Relaxed surfaces of Rh2S3 (R-3c)

Miller indices refer to the conventional cell with roughly a = 5.9 Å, c = 16.1 Å. A slab's termination, or an adsorbate's site, needn't be the most stable one. Unless it was free, the lattice is the bulk crystal's, which may come from another functional.

A (01-12) slab (12 Rh and 18 S atoms), relaxed in r2SCAN:
30
Lattice="5.98 0 0 0 6.3039 0 0 0 25.6084" pbc="T T F"
S 2.131 1.086 7.177
S 0.859 4.238 7.177
Rh 0.106 2.081 7.744
Rh 2.884 5.233 7.744
S 4.815 0.211 8.467
S 4.155 3.363 8.467
Rh 2.973 1.529 9.382
Rh 0.017 4.681 9.382
S 0.933 2.538 9.795
S 2.057 5.69 9.795
S 3.892 1.33 11.51
S 5.078 4.482 11.51
Rh 5.962 2.303 11.928
Rh 3.008 5.455 11.928
S 1.185 0.473 12.804
S 1.805 3.625 12.804
Rh 3.008 1.796 13.68
Rh 5.962 4.948 13.68
S 5.078 2.769 14.098
S 3.892 5.921 14.098
S 2.057 1.56 15.814
S 0.933 4.712 15.814
Rh 0.017 2.57 16.226
Rh 2.973 5.722 16.226
S 4.815 0.736 17.142
S 4.155 3.888 17.142
Rh 2.884 2.018 17.864
Rh 0.106 5.17 17.864
S 0.859 3.012 18.431
S 2.131 6.164 18.431

A (11-20) slab (16 Rh and 24 S atoms), relaxed in r2SCAN:
40
Lattice="6.3039 0 0 0.631 8.6661 0 0 0 25.6987" pbc="T T F"
S 3.625 6.5 7.246
S 0.994 0.829 7.446
S 5.625 3.504 7.446
Rh 5.337 5.653 8.434
Rh 1.913 7.346 8.434
Rh 5.243 1.334 8.504
Rh 1.377 3 8.504
S 1.27 5.195 9.262
S 5.98 7.804 9.262
S 3.31 2.167 9.55
S 0.158 2.167 10.189
S 4.481 5.194 10.464
S 2.77 7.805 10.464
Rh 1.97 1.295 11.341
Rh 4.649 3.038 11.341
Rh 2.287 5.642 11.343
Rh 4.963 7.357 11.343
S 4.156 0.855 12.243
S 2.464 3.478 12.243
S 0.473 6.5 12.544
S 3.625 6.5 13.155
S 1.004 0.855 13.456
S 5.616 3.478 13.456
Rh 5.122 1.295 14.358
Rh 1.497 3.038 14.358
Rh 5.439 5.642 14.356
Rh 1.811 7.357 14.356
S 1.329 5.194 15.235
S 5.922 7.805 15.235
S 3.31 2.167 15.51
S 0.158 2.167 16.148
S 4.422 5.195 16.437
S 2.828 7.804 16.437
Rh 2.091 1.334 17.194
Rh 4.528 3 17.194
Rh 2.186 5.653 17.265
Rh 5.065 7.346 17.265
S 4.146 0.829 18.252
S 2.473 3.504 18.252
S 0.473 6.5 18.453

A (11-26) slab (24 Rh and 36 S atoms), relaxed in r2SCAN:
60
Lattice="8.689 0 0 -4.1156 9.505 0 0 0 25.019" pbc="T T F"
S 1.049 2.26 7.153
S -1.672 8.864 7.222
S -0.476 5.43 7.377
Rh 6.152 4.367 7.623
Rh 1.635 4.498 7.608
S 5.551 0.555 7.736
Rh 3.349 1.344 7.822
Rh 7.669 1.609 7.944
S 3.913 3.638 7.892
S 2.668 6.61 7.917
S 5.729 6.067 9.116
S 7.02 3.197 9.253
Rh -2.434 8.35 9.283
Rh 1.901 8.37 9.301
S 4.096 9.315 9.312
Rh 3.581 5.357 9.728
S 1.401 4.427 9.815
Rh -0.72 5.324 9.789
S 2.603 0.951 9.912
S -0.234 7.612 9.906
S 5.74 0.428 11.121
S 2.848 7.073 11.12
Rh 1.904 2.702 11.3
Rh 6.228 2.709 11.345
S 4.097 3.665 11.292
S -2.725 8.2 11.721
Rh -0.522 9.168 11.68
Rh 3.811 9.168 11.72
S -0.25 1.957 11.923
S -1.494 4.832 11.948
S 2.868 1.406 13.071
S 1.624 4.281 13.096
Rh -2.22 6.575 13.339
Rh 2.136 6.575 13.299
S -0.017 7.543 13.298
S 5.966 2.573 13.727
Rh -0.531 3.536 13.719
Rh 3.834 3.529 13.674
S 4.323 5.811 13.898
S 3.099 8.67 13.899
S -1.229 5.287 15.107
S -2.509 8.131 15.113
Rh 2.093 0.914 15.23
S -0.028 1.811 15.204
Rh 6.481 0.881 15.291
S 1.851 6.428 15.707
Rh -0.308 7.393 15.736
Rh 4.046 7.373 15.717
S 3.042 3.042 15.766
S 4.333 0.171 15.903
S 6.149 2.6 17.127
Rh 2.394 4.63 17.075
S 3.279 9.134 17.102
Rh -1.976 4.894 17.197
S 4.511 5.683 17.283
Rh -0.262 1.74 17.411
Rh 3.911 1.871 17.396
S 1.849 0.808 17.642
S -1.071 6.88 17.797
S 0.324 3.978 17.866

A (11-23) slab (16 Rh and 24 S atoms), relaxed in r2SCAN:
40
Lattice="6.3039 0 0 2.8364 9.9618 0 0 0 25.0013" pbc="T T F"
S 5.914 0.033 7.704
Rh 4.567 9.617 8.012
S 1.967 6.695 8.331
S 1.098 3.107 8.444
Rh 5.215 2.142 8.643
S 4.907 7.606 8.759
Rh 7.083 8.522 8.775
S 3.383 0.827 8.87
S 4.268 4.291 8.972
Rh 2.005 4.909 9.716
Rh 1.589 1.471 10.084
S 5.703 1.999 10.845
S 6.463 5.517 11.042
Rh 5.104 7.504 11.063
S 7.277 8.526 11.067
Rh 4.648 4.014 11.327
S 2.45 3.139 11.351
S 3.324 6.043 11.356
S 4.168 9.602 11.579
Rh 5.45 0.255 12.362
Rh 7.789 6.745 12.639
S 5.604 7.36 13.422
S 3.61 0.957 13.645
Rh 2.287 2.986 13.674
S 4.485 3.86 13.65
S 2.495 8.436 13.934
Rh 4.667 9.458 13.939
S 0.472 1.483 13.959
S 7.536 5.001 14.156
Rh 5.346 5.529 14.917
Rh 4.93 2.091 15.285
S 2.667 2.709 16.029
S 3.551 6.173 16.131
Rh 2.688 8.44 16.226
S 4.865 9.356 16.242
Rh 1.719 4.858 16.358
S 5.837 3.893 16.557
S 4.968 0.305 16.67
Rh 5.204 7.344 16.989
S 7.324 6.967 17.297
